Relaxed surfaces of Y7Sn3C2 (I4/mmm)

Miller indices refer to the conventional cell with roughly a = 4.8 Å, c = 25.7 Å. A slab's termination, or an adsorbate's site, needn't be the most stable one. Unless it was free, the lattice is the bulk crystal's, which may come from another functional.

A (001) slab with N added as an adsorbate (C4NSn6Y14), relaxed in RPBE with the first 14 atoms held:
25
Lattice="4.8881 4.8881 0 -4.8881 4.8881 0 0 0 25.3292" pbc="T T F"
Y 0 0 6.503
Y 0 4.888 6.503
Sn -2.444 2.444 6.67
Sn 2.444 2.444 6.67
C 0 0 8.887
Y 0 2.444 8.923
Y -2.444 4.888 8.923
C 0 4.888 8.887
Y 2.444 4.888 8.923
Y 0 7.332 8.923
Y 0 0 11.415
Sn -2.444 2.444 11.415
Sn 2.444 2.444 11.415
Y 0 4.888 11.415
Y -0.122 2.451 13.897
C -4.878 4.88 13.9
C -0.01 4.88 13.9
Y 0.122 7.339 13.897
Y 2.444 4.773 13.954
Y -2.444 5.018 13.961
Sn 2.444 7.11 16.147
Sn 2.444 2.625 16.203
N -2.444 5.261 16.267
Y -4.617 4.879 16.411
Y -0.271 4.879 16.411

A (001) slab with N added as an adsorbate (C4NSn6Y14), relaxed in RPBE with the first 14 atoms held:
25
Lattice="4.8881 4.8881 0 -4.8881 4.8881 0 0 0 25.3292" pbc="T T F"
Y 0 0 6.503
Y 0 4.888 6.503
Sn -2.444 2.444 6.67
Sn 2.444 2.444 6.67
C 0 0 8.887
Y 0 2.444 8.923
Y -2.444 4.888 8.923
C 0 4.888 8.887
Y 2.444 4.888 8.923
Y 0 7.332 8.923
Y 0 0 11.415
Sn -2.444 2.444 11.415
Sn 2.444 2.444 11.415
Y 0 4.888 11.415
Y 0 2.444 13.945
Y -2.444 4.888 13.884
C 0 4.891 13.904
Y 2.444 4.888 13.884
C 0 9.773 13.904
Y 0 7.332 13.951
N 0 2.444 16.248
Sn -2.303 7.332 16.168
Sn 2.303 7.332 16.168
Y 0 0.244 16.407
Y 0 4.644 16.407
